Relaxed surfaces of Fe8Al (I4/mmm)

Miller indices refer to the conventional cell with roughly a = 8.6 Å, c = 2.8 Å. A slab's termination, or an adsorbate's site, needn't be the most stable one. Unless it was free, the lattice is the bulk crystal's, which may come from another functional.

A (110) slab with H added as an adsorbate (Al6Fe48H, net moment 114.4 μB), relaxed in RPBE with the first 27 atoms held:
55
Lattice="4.3333 6.1262 0 -4.3333 6.1262 0 0 0 24.3548" pbc="T T F"
Fe 0 0 5.811
Fe -1.444 6.126 5.811
Fe 1.444 6.126 5.811
Fe -1.444 2.058 5.856
Fe 1.444 2.058 5.856
Fe 0 4.068 5.856
Fe 0 8.184 5.856
Fe -1.444 10.194 5.856
Fe 1.444 10.194 5.856
Fe -2.889 6.126 7.785
Fe 0 6.126 7.785
Fe 2.889 6.126 7.785
Fe 0 2.031 7.875
Fe -1.444 4.095 7.875
Fe 1.444 4.095 7.875
Fe -1.444 8.158 7.875
Fe 1.444 8.158 7.875
Fe 0 10.221 7.875
Al 0 0 9.909
Fe -1.444 2.094 9.909
Fe 1.444 2.094 9.909
Fe 0 4.032 9.909
Al -1.444 6.126 9.909
Al 1.444 6.126 9.909
Fe 0 8.22 9.909
Fe -1.444 10.158 9.909
Fe 1.444 10.158 9.909
Fe -0.002 2.038 11.947
Fe -1.445 4.088 11.944
Fe 1.444 4.089 11.946
Fe -1.443 8.164 11.947
Fe 0.001 10.214 11.944
Fe -2.889 6.126 11.989
Fe 0.001 6.126 11.992
Fe 2.888 6.126 11.992
Fe 1.444 8.162 11.955
Fe -1.443 6.125 13.912
Fe 1.444 6.129 13.927
Fe 4.332 6.125 13.912
Fe -1.437 2.033 14.025
Fe -0.001 4.088 14.007
Fe 2.89 4.088 14.007
Fe -2.889 8.163 14.004
Fe -0.008 8.159 14.025
Fe 1.444 10.205 14.007
Fe -1.448 4.005 16.042
Fe 1.444 4.039 16.015
Al -2.889 6.102 15.979
Al -0.009 6.131 16.012
Al 2.898 6.131 16.012
Fe 0.003 10.131 16.042
Fe 0.014 2.116 16.085
Fe -1.458 8.242 16.085
Fe 1.444 8.232 16.058
H 1.444 2.623 17.066

A (110) slab with H added as an adsorbate (Al6Fe48H, net moment 114.4 μB), relaxed in RPBE with the first 27 atoms held:
55
Lattice="4.3333 6.1262 0 -4.3333 6.1262 0 0 0 24.3548" pbc="T T F"
Fe 0 2.108 5.814
Fe -1.444 4.018 5.814
Fe 1.444 4.018 5.814
Al -2.889 6.126 5.824
Al 0 6.126 5.824
Al 2.889 6.126 5.824
Fe -1.444 8.234 5.814
Fe 1.444 8.234 5.814
Fe 0 10.145 5.814
Fe -2.889 4.088 7.841
Fe 0 4.088 7.841
Fe 2.889 4.088 7.841
Fe -2.889 8.165 7.841
Fe 0 8.165 7.841
Fe 2.889 8.165 7.841
Fe 0 0 7.923
Fe -1.444 6.126 7.923
Fe 1.444 6.126 7.923
Fe 0 2.038 9.909
Fe -1.444 4.089 9.909
Fe 1.444 4.089 9.909
Fe -2.889 6.126 9.852
Fe 0 6.126 9.852
Fe 2.889 6.126 9.852
Fe -1.444 8.164 9.909
Fe 1.444 8.164 9.909
Fe 0 10.215 9.909
Fe -1.445 2.088 11.938
Fe 1.444 2.088 11.941
Fe 0.002 4.034 11.938
Fe 0 8.214 11.938
Fe -1.446 10.16 11.938
Fe 1.444 10.16 11.938
Al -1.441 6.124 11.95
Al 1.444 6.125 11.958
Al 4.33 6.124 11.95
Fe 0 2.031 13.979
Fe -1.447 4.091 13.974
Fe 1.444 4.098 13.973
Fe -1.445 8.157 13.979
Fe 1.444 8.151 13.975
Fe 0.003 10.217 13.974
Fe -2.889 6.129 14.058
Fe -0.012 6.125 14.084
Fe 2.901 6.125 14.084
Fe 1.444 2.076 15.993
Fe 0.002 4.069 15.993
Fe 1.444 6.126 16.048
Fe 0.008 8.176 15.994
Fe 2.881 8.176 15.994
Fe -1.446 10.195 15.993
Fe 1.444 10.201 15.997
Fe -4.327 6.117 16.067
Fe -1.45 6.117 16.067
H -2.889 5.558 17.012

A (110) slab with N added as an adsorbate (Al6Fe48N, net moment 112.4 μB), relaxed in RPBE with the first 27 atoms held:
55
Lattice="4.3333 6.1262 0 -4.3333 6.1262 0 0 0 24.3548" pbc="T T F"
Fe 0 2.108 5.814
Fe -1.444 4.018 5.814
Fe 1.444 4.018 5.814
Al -2.889 6.126 5.824
Al 0 6.126 5.824
Al 2.889 6.126 5.824
Fe -1.444 8.234 5.814
Fe 1.444 8.234 5.814
Fe 0 10.145 5.814
Fe -2.889 4.088 7.841
Fe 0 4.088 7.841
Fe 2.889 4.088 7.841
Fe -2.889 8.165 7.841
Fe 0 8.165 7.841
Fe 2.889 8.165 7.841
Fe 0 0 7.923
Fe -1.444 6.126 7.923
Fe 1.444 6.126 7.923
Fe 0 2.038 9.909
Fe -1.444 4.089 9.909
Fe 1.444 4.089 9.909
Fe -2.889 6.126 9.852
Fe 0 6.126 9.852
Fe 2.889 6.126 9.852
Fe -1.444 8.164 9.909
Fe 1.444 8.164 9.909
Fe 0 10.215 9.909
Fe -1.446 2.086 11.941
Fe 1.444 2.09 11.937
Fe -0.007 4.033 11.938
Al -1.441 6.125 11.945
Al 1.444 6.122 11.946
Al 4.33 6.125 11.945
Fe 0.001 8.212 11.941
Fe -1.437 10.159 11.938
Fe 1.444 10.155 11.942
Fe -0.004 2.02 13.977
Fe -1.45 4.088 13.98
Fe 1.444 4.092 13.96
Fe -2.889 6.129 14.039
Fe -1.44 8.146 13.977
Fe 1.444 8.151 13.979
Fe 0.006 10.215 13.98
Fe -0.005 6.117 14.075
Fe 2.894 6.117 14.075
Fe 1.444 2.072 15.983
Fe 0.008 4.068 15.983
Fe 1.444 6.125 16.035
Fe -0.004 8.155 16.002
Fe 2.893 8.155 16.002
Fe 1.444 10.139 16.024
Fe -1.452 10.194 15.983
Fe -4.314 6.109 16.08
Fe -1.464 6.109 16.08
N -2.889 5.499 17.021

A (110) slab with N added as an adsorbate (Al6Fe48N, net moment 113 μB), relaxed in RPBE with the first 27 atoms held:
55
Lattice="4.3333 6.1262 0 -4.3333 6.1262 0 0 0 24.3548" pbc="T T F"
Fe 0 2.108 5.814
Fe -1.444 4.018 5.814
Fe 1.444 4.018 5.814
Al -2.889 6.126 5.824
Al 0 6.126 5.824
Al 2.889 6.126 5.824
Fe -1.444 8.234 5.814
Fe 1.444 8.234 5.814
Fe 0 10.145 5.814
Fe -2.889 4.088 7.841
Fe 0 4.088 7.841
Fe 2.889 4.088 7.841
Fe -2.889 8.165 7.841
Fe 0 8.165 7.841
Fe 2.889 8.165 7.841
Fe 0 0 7.923
Fe -1.444 6.126 7.923
Fe 1.444 6.126 7.923
Fe 0 2.038 9.909
Fe -1.444 4.089 9.909
Fe 1.444 4.089 9.909
Fe -2.889 6.126 9.852
Fe 0 6.126 9.852
Fe 2.889 6.126 9.852
Fe -1.444 8.164 9.909
Fe 1.444 8.164 9.909
Fe 0 10.215 9.909
Fe -1.444 2.084 11.95
Fe 1.442 2.094 11.938
Fe 0.002 4.033 11.938
Al -1.444 6.126 11.928
Fe 0.002 8.22 11.938
Fe -1.444 10.168 11.95
Fe 1.442 10.159 11.938
Al 1.447 6.126 11.955
Al 4.331 6.126 11.955
Fe 0.017 2.021 13.988
Fe -1.444 4.071 13.974
Fe 1.428 4.105 13.988
Fe -2.865 6.126 14.04
Fe -0.024 6.126 14.04
Fe 1.428 8.147 13.988
Fe -1.444 8.181 13.974
Fe 0.017 10.231 13.988
Fe 2.889 6.126 14.103
Fe -2.814 3.996 16.009
Fe -0.075 3.996 16.009
Fe 2.889 4.212 16.012
Fe 2.889 8.041 16.012
Fe -2.814 8.256 16.009
Fe -0.075 8.256 16.009
Fe -4.014 6.126 16.071
Fe -1.444 6.126 16.072
Fe 1.125 6.126 16.071
N 2.889 6.126 16.455

A (110) slab with N added as an adsorbate (Al6Fe48N, net moment 113 μB), relaxed in RPBE with the first 27 atoms held:
55
Lattice="4.3333 6.1262 0 -4.3333 6.1262 0 0 0 24.3548" pbc="T T F"
Fe 0 0 5.811
Fe -1.444 6.126 5.811
Fe 1.444 6.126 5.811
Fe -1.444 2.058 5.856
Fe 1.444 2.058 5.856
Fe 0 4.068 5.856
Fe 0 8.184 5.856
Fe -1.444 10.194 5.856
Fe 1.444 10.194 5.856
Fe -2.889 6.126 7.785
Fe 0 6.126 7.785
Fe 2.889 6.126 7.785
Fe 0 2.031 7.875
Fe -1.444 4.095 7.875
Fe 1.444 4.095 7.875
Fe -1.444 8.158 7.875
Fe 1.444 8.158 7.875
Fe 0 10.221 7.875
Al 0 0 9.909
Fe -1.444 2.094 9.909
Fe 1.444 2.094 9.909
Fe 0 4.032 9.909
Al -1.444 6.126 9.909
Al 1.444 6.126 9.909
Fe 0 8.22 9.909
Fe -1.444 10.158 9.909
Fe 1.444 10.158 9.909
Fe -0.004 2.039 11.944
Fe -1.442 4.089 11.944
Fe -1.441 8.165 11.944
Fe -0.003 10.215 11.944
Fe 1.444 4.09 11.951
Fe -2.889 6.125 11.988
Fe 0.008 6.13 11.997
Fe 2.881 6.13 11.997
Fe 1.444 8.165 11.953
Fe -1.442 6.118 13.908
Fe 1.444 6.127 13.95
Fe -0.002 12.245 13.908
Fe -2.889 4.085 14.005
Fe -0.009 4.089 14.019
Fe -2.889 8.166 13.99
Fe -0.002 8.156 14.016
Fe 2.891 8.156 14.016
Fe -1.435 10.216 14.019
Fe 0.027 2.119 16.014
Fe 1.444 4.038 16.018
Al -0.046 6.095 16.035
Al 2.935 6.095 16.035
Al -2.889 6.167 15.958
Fe 1.444 8.087 16.03
Fe -1.472 8.245 16.014
Fe -1.474 4.012 16.11
Fe 0.029 10.138 16.11
N 1.444 9.543 17.064
